Relaxed structures from a DFT study of Mo on Al's site in Al7BN8 (Cm)

They can include metastable forms and reference structures, such as a clean host or a free molecule. Learned potentials proposed many of the starting structures, and made any amorphous part.

A periodic cell (Al41B6MoN48, net moment 1 μB), relaxed in DD-RSH-CAM:
96
Lattice="9.7657 0 0.0055 4.8829 -9.1373 0.0027 -0.0177 0 -10.5579" pbc="T T T"
Al 4.87 -9.126 -10.549
Al 4.994 -6.088 -10.541
N 12.871 -6.102 -10.534
N 8.014 -3.032 -10.541
Al 9.888 -3.044 -10.538
Al 7.37 -4.516 -9.653
Al 2.481 -1.527 -9.655
N 5.464 -7.619 -9.627
Mo 7.559 -7.616 -9.593
N 10.289 -7.607 -9.638
Al 12.226 -7.584 -9.641
Al 2.481 -4.613 -9.648
N 10.366 -4.591 -9.634
N 5.487 -4.547 -9.639
N 5.511 -1.571 -9.632
Al 7.384 -1.558 -9.639
N 10.373 -1.494 -9.636
Al 4.943 -7.606 -7.851
Al 4.953 -4.59 -7.86
Al 9.824 -4.567 -7.859
Al 4.954 -1.519 -7.86
Al 9.842 -1.54 -7.851
Al 9.839 -7.626 -7.816
N 12.78 -7.495 -7.796
N 3.03 -4.712 -7.802
N 7.906 -4.431 -7.792
N 7.923 -1.656 -7.797
N 3.033 -1.414 -7.805
N 7.933 -7.804 -7.607
N 5.542 -6.097 -6.992
Al 7.381 -6.082 -6.953
N 10.586 -6.09 -7.006
B 12.214 -6.091 -6.992
Al 2.493 -3.06 -6.987
N 5.701 -3.053 -7.017
N 10.42 -3.058 -6.996
B 7.332 -3.05 -6.999
N 0.814 -0.01 -7.002
N 5.545 -0.015 -6.989
Al 7.379 -0.013 -6.977
B 2.441 -0.014 -6.941
N 12.741 -6.1 -5.402
N 7.857 -3.047 -5.41
N 2.969 -0.033 -5.367
Al 4.874 -6.098 -5.278
N 3.129 -3.06 -5.265
Al 5.006 -3.051 -5.264
Al 9.756 -3.054 -5.281
Al 0.122 -0.009 -5.251
Al 4.871 -0.013 -5.276
N 8.013 -0.004 -5.254
N 8.014 -6.086 -5.236
Al 9.89 -6.094 -5.249
Al 12.255 -7.654 -4.368
N 5.493 -7.595 -4.36
Al 7.374 -7.589 -4.365
N 10.373 -7.646 -4.36
N 5.485 -4.596 -4.365
Al 7.365 -4.593 -4.375
Al 2.491 -4.545 -4.374
N 10.379 -4.547 -4.358
Al 2.483 -1.583 -4.365
N 10.368 -1.56 -4.351
N 5.495 -1.509 -4.361
Al 7.375 -1.494 -4.371
Al 4.962 -7.628 -2.582
Al 9.837 -7.606 -2.581
N 7.914 -4.674 -2.552
Al 4.951 -4.553 -2.587
Al 9.837 -4.584 -2.584
Al 4.957 -1.545 -2.588
Al 9.841 -1.516 -2.573
N 12.809 -7.749 -2.522
N 7.919 -7.497 -2.529
N 3.035 -4.448 -2.526
N 3.037 -1.679 -2.534
N 7.926 -1.39 -2.523
N 5.694 -6.083 -1.751
B 7.324 -6.048 -1.755
N 5.732 -0.006 -1.764
N 10.429 -6.096 -1.719
Al 12.265 -6.099 -1.705
B 2.456 -3.062 -1.731
N 10.594 -3.052 -1.735
N 5.547 -3.047 -1.716
Al 7.386 -3.039 -1.706
N 0.665 -0.002 -1.713
Al 2.5 -0.024 -1.739
B 7.348 -0.002 -1.747
N 7.87 -5.98 -0.258
N 12.74 -9.133 -0.116
N 2.986 -3.072 -0.129
N 3.226 -0.11 -0.052
Al 9.752 -6.066 -0.007
Al 4.886 -3.054 -0.002
Al 5.085 -0.047 -0.01

A periodic cell (Al41B6MoN48, charge -1, net moment 2 μB), relaxed in DD-RSH-CAM:
96
Lattice="9.7657 0 0.0055 4.8829 -9.1373 0.0027 -0.0177 0 -10.5579" pbc="T T T"
Al 4.878 -9.129 -10.551
Al 4.878 -3.06 -10.551
Al 5.013 -6.099 -10.533
N 12.876 -6.106 -10.53
N 8.003 -3.066 -10.516
Al 9.874 -3.05 -10.53
Al 2.486 -1.511 -9.665
N 5.464 -7.636 -9.628
N 10.284 -7.611 -9.63
Al 12.225 -7.589 -9.636
Al 2.487 -4.612 -9.645
N 5.487 -4.552 -9.635
Al 7.392 -4.621 -9.608
N 10.374 -4.588 -9.629
N 5.505 -1.564 -9.632
Al 7.382 -1.574 -9.634
N 10.373 -1.501 -9.637
Mo 7.588 -7.538 -9.511
Al 4.958 -7.595 -7.856
Al 4.964 -4.582 -7.858
Al 9.805 -4.559 -7.857
Al 4.952 -1.513 -7.859
Al 9.845 -1.533 -7.851
Al 9.836 -7.613 -7.801
N 12.784 -7.483 -7.79
N 3.036 -4.711 -7.797
N 7.929 -1.619 -7.794
N 3.037 -1.431 -7.809
N 7.902 -4.324 -7.739
N 7.953 -7.844 -7.534
Al 7.399 -6.069 -7.055
Al 12.267 -9.134 -6.969
N 5.544 -6.088 -6.99
N 10.596 -6.078 -7
B 12.219 -6.085 -6.994
Al 2.497 -3.062 -6.989
N 10.425 -3.051 -6.991
N 5.697 -3.034 -7.009
B 7.347 -3.026 -6.993
N 0.817 -0.009 -6.996
N 5.552 -0.01 -6.982
B 2.449 -0.015 -6.928
N 12.749 -6.096 -5.395
N 7.859 -3.018 -5.389
N 2.97 -0.051 -5.353
Al 4.885 -6.092 -5.283
N 8.008 -6.072 -5.28
Al 9.879 -6.087 -5.254
N 3.127 -3.06 -5.261
Al 5.005 -3.042 -5.262
Al 9.754 -3.048 -5.279
Al 4.87 -0.01 -5.272
N 12.895 -9.135 -5.24
Al 0.123 -0.007 -5.25
N 5.495 -7.592 -4.365
Al 7.379 -7.58 -4.399
N 10.375 -7.638 -4.362
Al 12.256 -7.645 -4.364
N 5.486 -4.588 -4.366
Al 7.368 -4.586 -4.401
Al 2.494 -4.546 -4.372
N 10.382 -4.545 -4.358
Al 2.481 -1.587 -4.355
N 5.493 -1.503 -4.35
Al 7.374 -1.487 -4.353
N 10.366 -1.558 -4.346
Al 4.966 -7.627 -2.586
Al 9.834 -7.605 -2.582
N 7.922 -7.504 -2.568
N 7.916 -4.669 -2.583
Al 4.956 -4.556 -2.586
Al 9.834 -4.587 -2.584
Al 4.952 -1.544 -2.576
Al 9.838 -1.519 -2.567
N 12.811 -7.749 -2.52
N 3.038 -4.451 -2.525
N 3.032 -1.686 -2.532
N 7.923 -1.395 -2.506
N 5.695 -6.087 -1.758
B 7.34 -6.051 -1.773
N 5.728 -0.004 -1.754
N 10.436 -6.097 -1.719
Al 12.271 -6.1 -1.7
B 2.459 -3.059 -1.723
Al 7.389 -3.06 -1.688
N 10.59 -3.056 -1.729
N 5.548 -3.05 -1.713
N 0.661 -0.003 -1.721
Al 2.5 -0.011 -1.738
B 7.347 -0.008 -1.73
N 7.886 -5.968 -0.334
N 2.991 -3.072 -0.13
N 3.199 -0.098 -0.068
N 7.861 -0.002 -0.116
Al 9.741 -6.061 -0.001
Al 5.046 -0.042 -0.006

A periodic cell (Al41B6MoN48, charge -2, net moment 3 μB), relaxed in DD-RSH-CAM:
96
Lattice="9.7657 0 0.0055 4.8829 -9.1373 0.0027 -0.0177 0 -10.5579" pbc="T T T"
Al 4.984 -0.052 -10.553
Al 4.952 -6.119 -10.513
N 12.83 -6.113 -10.531
Al 4.871 -3.07 -10.545
N 7.994 -3.073 -10.525
Al 9.866 -3.055 -10.536
Al 9.736 -0.004 -10.539
N 5.42 -7.646 -9.623
N 10.243 -7.609 -9.638
Al 12.187 -7.595 -9.629
Al 7.385 -4.66 -9.61
Al 2.464 -4.614 -9.64
N 5.467 -4.574 -9.645
N 10.354 -4.594 -9.643
N 5.492 -1.571 -9.627
Al 7.367 -1.579 -9.641
Al 2.474 -1.508 -9.629
N 10.357 -1.511 -9.631
Mo 7.553 -7.474 -9.511
Al 4.962 -4.592 -7.858
Al 9.754 -4.587 -7.874
Al 4.929 -1.522 -7.853
Al 4.951 -7.621 -7.846
Al 9.775 -7.627 -7.798
N 12.766 -7.488 -7.788
N 3.025 -4.731 -7.798
N 7.91 -1.59 -7.819
Al 9.819 -1.553 -7.85
N 3.02 -1.466 -7.781
N 7.865 -4.277 -7.739
N 7.916 -7.936 -7.496
Al 7.41 -6.096 -7.12
Al 12.245 -9.134 -6.969
N 5.54 -6.104 -6.997
N 10.583 -6.1 -7.008
B 12.208 -6.107 -7.003
Al 2.477 -3.093 -6.98
N 10.406 -3.076 -7.003
N 5.665 -3.034 -7.014
B 7.341 -2.997 -7.003
N 0.789 -0.042 -6.982
N 5.53 -0.018 -6.975
B 2.442 -0.056 -6.912
N 7.839 -2.974 -5.48
N 12.755 -6.121 -5.403
Al 4.889 -6.108 -5.291
N 7.994 -6.071 -5.29
Al 9.868 -6.091 -5.264
N 3.124 -3.072 -5.255
Al 4.998 -3.051 -5.263
Al 9.732 -3.075 -5.283
N 2.95 -0.082 -5.297
Al 4.845 -0.028 -5.264
Al 0.097 -0.031 -5.248
N 7.987 -0.001 -5.238
Al 7.388 -4.516 -4.464
N 5.472 -7.614 -4.363
Al 7.35 -7.584 -4.41
N 10.335 -7.648 -4.353
Al 12.224 -7.65 -4.367
Al 2.524 -4.572 -4.378
N 5.493 -4.604 -4.371
N 10.441 -4.564 -4.406
Al 2.456 -1.619 -4.333
N 10.335 -1.582 -4.336
N 5.487 -1.517 -4.342
Al 7.369 -1.503 -4.344
N 8.09 -4.17 -2.85
Al 4.897 -7.689 -2.601
Al 9.805 -7.597 -2.569
Al 5.002 -4.585 -2.582
Al 9.847 -4.51 -2.644
Al 4.949 -1.557 -2.57
Al 9.79 -1.554 -2.561
N 12.767 -7.728 -2.523
N 7.858 -7.556 -2.531
N 3.072 -4.476 -2.524
N 3.034 -1.718 -2.522
N 7.881 -1.291 -2.481
N 10.4 -6.064 -1.755
N 10.57 -9.131 -1.742
B 12.204 -9.129 -1.732
N 5.669 -6.193 -1.743
Al 12.239 -6.086 -1.708
B 2.468 -3.054 -1.698
N 5.547 -3.064 -1.705
Al 7.397 -2.982 -1.713
N 10.634 -3.046 -1.716
Al 2.471 -0.094 -1.703
N 0.632 -0.038 -1.718
B 7.185 -6.482 -1.611
N 7.862 -5.954 -0.468
N 12.718 -9.13 -0.107
N 2.992 -3.085 -0.11
N 3.176 -0.147 -0.053
Al 9.71 -6.054 -0.034

A periodic cell (Al41B6MoN48, charge -3, net moment 2 μB), relaxed in DD-RSH-CAM:
96
Lattice="9.7657 0 0.0055 4.8829 -9.1373 0.0027 -0.0177 0 -10.5579" pbc="T T T"
Al 5 -0.049 -10.55
Al 4.949 -6.138 -10.507
N 12.82 -6.102 -10.523
Al 4.875 -3.067 -10.545
N 8 -3.041 -10.526
Al 9.868 -3.047 -10.534
Al 9.736 0 -10.539
N 10.265 -7.594 -9.664
Mo 7.542 -7.397 -9.702
N 5.375 -7.659 -9.603
Al 12.199 -7.589 -9.629
Al 2.471 -4.609 -9.633
N 5.46 -4.572 -9.646
Al 7.39 -4.642 -9.627
N 10.369 -4.573 -9.632
N 5.501 -1.571 -9.621
Al 7.368 -1.563 -9.639
Al 2.474 -1.518 -9.613
N 10.357 -1.509 -9.622
Al 4.963 -4.597 -7.86
Al 9.749 -4.591 -7.874
Al 4.919 -1.525 -7.854
Al 4.957 -7.631 -7.836
Al 9.716 -7.629 -7.849
N 12.763 -7.489 -7.778
N 3.024 -4.736 -7.788
N 7.86 -4.274 -7.754
N 7.904 -1.582 -7.818
Al 9.813 -1.557 -7.844
N 3.015 -1.494 -7.777
N 7.871 -7.96 -7.557
Al 7.403 -6.127 -7.17
Al 12.228 -9.129 -6.968
N 5.536 -6.108 -6.995
N 10.572 -6.114 -7.021
B 12.204 -6.124 -7.008
Al 2.47 -3.104 -6.966
N 10.398 -3.082 -6.994
N 5.659 -3.035 -7.013
B 7.339 -3.002 -7.011
N 0.776 -0.053 -6.968
N 5.511 -0.008 -6.993
B 2.426 -0.049 -6.92
N 7.831 -2.975 -5.501
N 12.763 -6.127 -5.399
Al 4.901 -6.113 -5.284
N 7.995 -6.079 -5.312
Al 9.869 -6.103 -5.274
Al 4.997 -3.053 -5.257
Al 9.725 -3.085 -5.273
N 2.944 -0.08 -5.303
Al 4.839 -0.026 -5.274
N 3.125 -3.072 -5.244
Al 0.094 -0.035 -5.234
N 7.982 -0.008 -5.238
Al 7.393 -4.522 -4.478
N 10.345 -7.655 -4.364
Al 12.227 -7.655 -4.363
Al 7.362 -7.582 -4.386
Al 2.531 -4.578 -4.371
N 5.502 -4.605 -4.367
N 10.451 -4.577 -4.415
N 5.474 -7.618 -4.349
Al 2.457 -1.613 -4.314
N 10.332 -1.59 -4.333
N 5.482 -1.516 -4.343
Al 7.368 -1.515 -4.337
N 8.137 -4.065 -2.908
Al 4.901 -7.686 -2.575
Al 9.802 -7.6 -2.577
Al 5.018 -4.604 -2.567
Al 9.858 -4.508 -2.648
Al 4.935 -1.553 -2.564
Al 9.783 -1.566 -2.559
N 12.765 -7.729 -2.524
N 7.896 -7.598 -2.547
N 3.083 -4.476 -2.525
N 3.026 -1.708 -2.498
N 7.874 -1.278 -2.478
N 10.419 -6.063 -1.776
N 10.574 -9.131 -1.744
B 12.201 -9.125 -1.737
N 5.634 -6.199 -1.712
Al 12.253 -6.084 -1.709
N 5.55 -3.062 -1.705
B 2.473 -3.037 -1.693
Al 7.397 -2.971 -1.712
N 10.642 -3.049 -1.709
N 0.617 -0.056 -1.718
Al 2.461 -0.031 -1.647
B 7.159 -6.669 -1.391
N 7.943 -5.824 -0.506
N 12.715 -9.126 -0.107
N 2.998 -3.086 -0.104
Al 9.749 -6.02 -0.049
N 3.204 -0.183 -0.016

A periodic cell (Al41B6MoN48, charge -1, net moment 4 μB), relaxed in DD-RSH-CAM:
96
Lattice="9.7657 0 0.0055 4.8829 -9.1373 0.0027 -0.0177 0 -10.5579" pbc="T T T"
Al 4.863 -3.047 -10.552
Al 4.877 -9.12 -10.546
Al 4.998 -6.094 -10.542
N 12.858 -6.102 -10.533
N 8.005 -3.034 -10.531
Al 9.878 -3.037 -10.53
N 5.449 -7.623 -9.63
N 10.241 -7.579 -9.624
Al 12.212 -7.582 -9.635
Al 2.486 -4.604 -9.645
Al 7.369 -4.565 -9.647
N 10.371 -4.585 -9.633
N 5.475 -4.545 -9.641
N 5.51 -1.557 -9.627
Al 7.383 -1.556 -9.635
Al 2.489 -1.493 -9.641
N 10.372 -1.493 -9.631
Mo 7.578 -7.476 -9.536
Al 4.956 -7.615 -7.857
Al 4.958 -4.595 -7.86
Al 9.819 -4.561 -7.857
Al 4.955 -1.532 -7.855
Al 9.841 -7.658 -7.774
N 12.772 -7.495 -7.792
N 3.03 -4.721 -7.796
N 7.91 -4.382 -7.768
N 7.932 -1.643 -7.796
Al 9.849 -1.535 -7.848
N 3.046 -1.439 -7.789
N 7.968 -7.879 -7.51
N 5.533 -6.102 -6.989
Al 7.381 -6.112 -7.019
N 10.584 -6.094 -7.005
B 12.212 -6.095 -6.995
Al 2.502 -3.066 -6.985
N 5.705 -3.056 -7.013
B 7.35 -3.051 -7.001
N 10.429 -3.056 -6.992
N 0.821 -0.016 -6.988
N 5.566 -0.042 -6.968
Al 7.396 -0.018 -6.971
B 2.474 -0.019 -6.906
N 12.746 -6.104 -5.4
N 7.861 -3.032 -5.408
Al 4.88 -6.101 -5.279
N 8.006 -6.081 -5.263
Al 9.877 -6.095 -5.254
N 3.128 -3.067 -5.257
Al 9.756 -3.052 -5.281
Al 5.005 -3.049 -5.264
N 2.973 -0.063 -5.317
Al 4.868 -0.025 -5.261
Al 0.129 -0.012 -5.245
N 8.018 -0.005 -5.243
Al 12.26 -7.651 -4.366
N 5.498 -7.596 -4.361
Al 7.382 -7.589 -4.378
N 10.379 -7.647 -4.367
Al 2.498 -4.554 -4.372
N 5.485 -4.594 -4.37
Al 7.365 -4.585 -4.408
N 10.388 -4.548 -4.37
Al 7.381 -1.496 -4.357
Al 2.481 -1.597 -4.341
N 10.365 -1.566 -4.342
N 5.502 -1.515 -4.345
Al 4.97 -7.62 -2.582
Al 9.835 -7.604 -2.589
N 7.928 -7.486 -2.553
N 7.92 -4.639 -2.606
Al 9.835 -4.57 -2.601
Al 4.957 -4.549 -2.588
Al 4.948 -1.54 -2.573
Al 9.838 -1.512 -2.564
N 12.814 -7.745 -2.523
N 3.043 -4.446 -2.528
N 3.029 -1.684 -2.526
N 7.922 -1.381 -2.509
N 5.698 -6.074 -1.758
N 10.449 -6.087 -1.753
B 7.355 -6.02 -1.781
N 5.545 -9.134 -1.714
Al 7.388 -9.135 -1.714
N 10.604 -9.134 -1.745
B 12.226 -9.136 -1.724
Al 12.282 -6.093 -1.714
N 10.589 -3.05 -1.729
B 2.46 -3.046 -1.715
N 5.547 -3.044 -1.71
Al 7.389 -3.043 -1.701
N 7.91 -5.913 -0.364
N 12.737 -9.125 -0.113
Al 9.766 -6.033 -0.056
N 2.982 -3.072 -0.123
N 3.191 -0.125 -0.057
Al 5.024 -0.039 0.001

A periodic cell (Al41B6MoN48, charge -3, net moment 4 μB), relaxed in DD-RSH-CAM:
96
Lattice="9.7657 0 0.0055 4.8829 -9.1373 0.0027 -0.0177 0 -10.5579" pbc="T T T"
Al 4.947 -6.12 -10.515
Al 9.688 -6.135 -10.507
Al 4.87 -3.067 -10.546
N 7.999 -3.077 -10.526
Al 9.873 -3.074 -10.534
Al 5.02 -0.024 -10.535
N 10.475 -7.651 -9.654
N 5.213 -7.684 -9.627
Al 12.337 -7.612 -9.64
Al 7.392 -4.661 -9.606
Al 2.46 -4.613 -9.643
N 5.467 -4.57 -9.646
N 10.361 -4.6 -9.642
N 5.492 -1.579 -9.626
Al 7.362 -1.584 -9.65
Al 2.488 -1.483 -9.631
N 10.369 -1.525 -9.633
Mo 7.456 -7.387 -9.485
Al 9.751 -7.604 -7.903
Al 4.965 -4.589 -7.859
Al 9.743 -4.606 -7.883
Al 9.818 -1.553 -7.854
Al 4.926 -1.51 -7.855
Al 4.941 -7.62 -7.831
N 3.03 -4.726 -7.798
N 7.907 -1.573 -7.825
N 3.017 -1.467 -7.78
N 12.782 -7.471 -7.744
N 7.858 -4.253 -7.731
N 7.907 -7.936 -7.487
Al 7.414 -6.09 -7.125
N 10.399 -9.135 -6.99
Al 12.229 -9.114 -6.974
N 5.54 -6.097 -6.987
N 10.585 -6.105 -7.011
B 12.204 -6.12 -7.003
Al 2.472 -3.095 -6.984
N 10.4 -3.081 -7.004
N 5.659 -3.024 -7.012
B 7.338 -2.985 -7.003
N 0.784 -0.046 -6.977
B 2.435 -0.045 -6.912
N 7.835 -2.966 -5.48
N 12.754 -6.116 -5.384
Al 4.885 -6.105 -5.286
N 7.993 -6.067 -5.287
Al 9.869 -6.099 -5.275
N 3.116 -3.071 -5.253
Al 9.73 -3.08 -5.284
Al 4.99 -3.047 -5.265
N 2.946 -0.079 -5.29
Al 4.84 -0.014 -5.283
N 12.861 -9.136 -5.235
Al 0.089 -0.034 -5.248
Al 7.387 -4.512 -4.468
N 5.47 -7.616 -4.362
Al 7.35 -7.582 -4.407
Al 12.222 -7.647 -4.359
Al 2.515 -4.572 -4.372
N 5.492 -4.598 -4.369
N 10.434 -4.57 -4.4
N 10.333 -7.648 -4.35
Al 2.457 -1.614 -4.328
N 10.335 -1.585 -4.34
N 5.478 -1.511 -4.348
Al 7.361 -1.501 -4.348
N 8.094 -4.161 -2.86
Al 4.897 -7.694 -2.595
Al 9.807 -7.598 -2.56
Al 4.995 -4.59 -2.58
Al 9.84 -4.531 -2.627
Al 4.948 -1.555 -2.568
Al 9.793 -1.565 -2.566
N 12.769 -7.73 -2.522
N 7.857 -7.559 -2.531
N 3.066 -4.474 -2.525
N 3.035 -1.715 -2.516
N 7.883 -1.303 -2.497
N 5.688 -0.004 -1.753
N 5.665 -6.197 -1.745
N 10.389 -6.076 -1.729
Al 12.225 -6.088 -1.701
B 2.468 -3.052 -1.693
N 5.548 -3.068 -1.708
N 10.634 -3.053 -1.718
Al 7.399 -2.988 -1.713
Al 2.487 -0.085 -1.681
N 0.645 -0.048 -1.729
B 7.323 -0.013 -1.73
B 7.184 -6.485 -1.6
N 7.869 -5.931 -0.487
N 7.852 -0.045 -0.158
N 2.993 -3.073 -0.113
N 12.865 -6.078 0.008
N 3.204 -0.111 -0.034
Al 9.741 -0.044 -0.002

A periodic cell (Al41B6MoN48, net moment 3 μB), relaxed in DD-RSH-CAM:
96
Lattice="9.7657 0 0.0055 4.8829 -9.1373 0.0027 -0.0177 0 -10.5579" pbc="T T T"
Al 5.003 -6.107 -10.538
N 12.871 -6.112 -10.532
N 8.003 -3.048 -10.532
Al 9.877 -3.05 -10.537
Al 2.48 -1.526 -9.669
N 5.47 -7.65 -9.623
N 10.25 -7.598 -9.622
Al 12.218 -7.59 -9.639
Al 2.486 -4.614 -9.65
N 5.478 -4.557 -9.641
Al 7.362 -4.556 -9.648
N 10.37 -4.596 -9.635
N 5.496 -1.564 -9.637
Al 7.375 -1.566 -9.641
N 10.369 -1.503 -9.64
Mo 7.565 -7.611 -9.532
Al 4.95 -4.589 -7.861
Al 9.829 -4.555 -7.857
Al 4.952 -1.521 -7.861
Al 9.845 -1.534 -7.855
Al 4.94 -7.603 -7.847
Al 9.87 -7.63 -7.78
N 12.772 -7.494 -7.797
N 3.029 -4.71 -7.803
N 7.911 -4.411 -7.786
N 7.926 -1.651 -7.8
N 3.034 -1.402 -7.809
N 7.962 -7.772 -7.552
N 5.529 -6.093 -6.987
Al 7.367 -6.063 -6.962
N 10.591 -6.079 -7
B 12.215 -6.083 -6.989
Al 2.497 -3.053 -6.992
N 5.703 -3.052 -7.021
B 7.342 -3.05 -7.004
N 10.425 -3.048 -6.997
N 0.821 -0.001 -7
N 5.553 -0.026 -6.979
Al 7.386 -0.018 -6.974
B 2.45 -0.005 -6.923
N 12.742 -6.098 -5.402
N 7.858 -3.041 -5.41
N 2.972 -0.036 -5.361
Al 4.873 -6.094 -5.274
N 3.132 -3.059 -5.271
Al 5.009 -3.05 -5.266
Al 9.755 -3.05 -5.284
Al 4.873 -0.017 -5.268
N 8.016 -0.003 -5.252
N 8.01 -6.072 -5.239
Al 9.884 -6.088 -5.247
Al 0.125 -0.006 -5.249
Al 12.256 -7.652 -4.37
N 5.494 -7.592 -4.361
Al 7.375 -7.579 -4.375
N 10.374 -7.644 -4.366
N 5.487 -4.592 -4.362
Al 7.366 -4.586 -4.375
Al 2.495 -4.543 -4.377
N 10.382 -4.542 -4.362
Al 2.481 -1.589 -4.367
N 10.367 -1.56 -4.354
N 5.496 -1.51 -4.357
Al 7.375 -1.493 -4.368
Al 4.964 -7.628 -2.583
Al 9.838 -7.609 -2.588
N 7.921 -4.674 -2.553
Al 4.957 -4.557 -2.584
Al 9.84 -4.581 -2.591
Al 4.951 -1.548 -2.586
Al 9.836 -1.52 -2.577
N 12.809 -7.751 -2.523
N 7.924 -7.494 -2.544
N 3.039 -4.451 -2.529
N 3.031 -1.686 -2.544
N 7.921 -1.393 -2.519
B 7.347 -6.057 -1.761
Al 2.49 -0.018 -1.759
N 5.723 -0.005 -1.758
N 5.705 -6.089 -1.748
N 10.442 -6.096 -1.736
Al 12.277 -6.101 -1.711
B 2.457 -3.062 -1.734
N 10.591 -3.055 -1.734
N 5.546 -3.049 -1.716
Al 7.385 -3.045 -1.7
N 0.655 -0.007 -1.725
B 7.344 -0.006 -1.741
N 7.894 -5.995 -0.266
N 12.733 -9.135 -0.115
N 2.986 -3.074 -0.133
N 3.181 -0.108 -0.089
Al 9.775 -6.057 -0.036
Al 4.885 -3.06 -0.003
Al 0.001 -0.002 -0.005
Al 5.045 -0.045 -0.015

A periodic cell (Al41B6MoN48, charge -1, net moment 4 μB), relaxed in HSE06:
96
Lattice="9.7657 0 0.0055 4.8829 -9.1373 0.0027 -0.0177 0 -10.5579" pbc="T T T"
Al 4.862 -3.045 -10.551
Al 4.878 -9.121 -10.548
Al 5.009 -6.093 -10.544
N 12.869 -6.103 -10.532
N 8.006 -3.04 -10.528
Al 9.88 -3.04 -10.528
N 5.461 -7.626 -9.632
N 10.247 -7.578 -9.623
Al 12.215 -7.58 -9.634
Al 2.489 -4.607 -9.643
Al 7.369 -4.575 -9.64
N 10.373 -4.588 -9.631
N 5.474 -4.542 -9.641
N 5.508 -1.556 -9.626
Al 7.382 -1.558 -9.635
Al 2.486 -1.489 -9.636
N 10.367 -1.493 -9.63
Mo 7.591 -7.478 -9.538
Al 4.962 -7.615 -7.857
Al 4.959 -4.593 -7.859
Al 9.817 -4.562 -7.856
Al 4.953 -1.53 -7.854
Al 9.84 -7.655 -7.777
N 12.778 -7.494 -7.791
N 3.031 -4.725 -7.793
N 7.91 -4.374 -7.764
N 7.93 -1.641 -7.796
Al 9.847 -1.536 -7.847
N 3.045 -1.445 -7.788
N 7.967 -7.887 -7.506
N 5.533 -6.101 -6.989
Al 7.382 -6.112 -7.034
N 10.589 -6.093 -7.007
B 12.217 -6.098 -6.997
Al 2.501 -3.072 -6.983
N 5.705 -3.053 -7.013
N 10.427 -3.057 -6.991
B 7.349 -3.045 -7.001
N 0.821 -0.018 -6.989
N 5.565 -0.04 -6.968
Al 7.396 -0.015 -6.97
B 2.474 -0.025 -6.906
N 12.743 -6.105 -5.401
N 7.857 -3.028 -5.411
Al 4.878 -6.1 -5.28
N 8.007 -6.081 -5.274
Al 9.879 -6.094 -5.257
N 3.13 -3.067 -5.255
Al 9.753 -3.053 -5.281
Al 5.006 -3.047 -5.263
N 2.969 -0.068 -5.319
Al 4.866 -0.024 -5.262
Al 0.129 -0.013 -5.246
N 8.019 -0.005 -5.241
Al 12.258 -7.652 -4.364
N 5.497 -7.595 -4.362
Al 7.382 -7.587 -4.386
N 10.377 -7.648 -4.368
Al 2.498 -4.554 -4.37
N 5.483 -4.594 -4.37
Al 7.364 -4.585 -4.415
N 10.387 -4.548 -4.368
Al 7.379 -1.495 -4.353
Al 2.478 -1.601 -4.336
N 10.362 -1.568 -4.341
N 5.5 -1.512 -4.343
Al 4.967 -7.619 -2.583
Al 9.835 -7.603 -2.59
N 7.927 -7.484 -2.561
N 7.918 -4.64 -2.611
Al 9.834 -4.57 -2.599
Al 4.955 -4.547 -2.589
Al 4.946 -1.538 -2.571
Al 9.836 -1.511 -2.562
N 12.811 -7.747 -2.52
N 3.041 -4.443 -2.524
N 3.027 -1.685 -2.518
N 7.921 -1.382 -2.503
N 5.699 -6.073 -1.764
N 10.449 -6.087 -1.75
B 7.355 -6.019 -1.79
N 5.542 -9.132 -1.716
Al 7.384 -9.129 -1.717
N 10.607 -9.132 -1.745
Al 12.282 -6.093 -1.711
B 2.459 -3.046 -1.713
N 5.545 -3.042 -1.709
Al 7.387 -3.045 -1.699
N 10.59 -3.05 -1.729
B 7.344 0.001 -1.727
N 7.908 -5.912 -0.374
N 12.735 -9.126 -0.114
Al 9.765 -6.036 -0.052
N 2.978 -3.069 -0.123
N 3.191 -0.124 -0.06
Al 5.027 -0.036 0.002
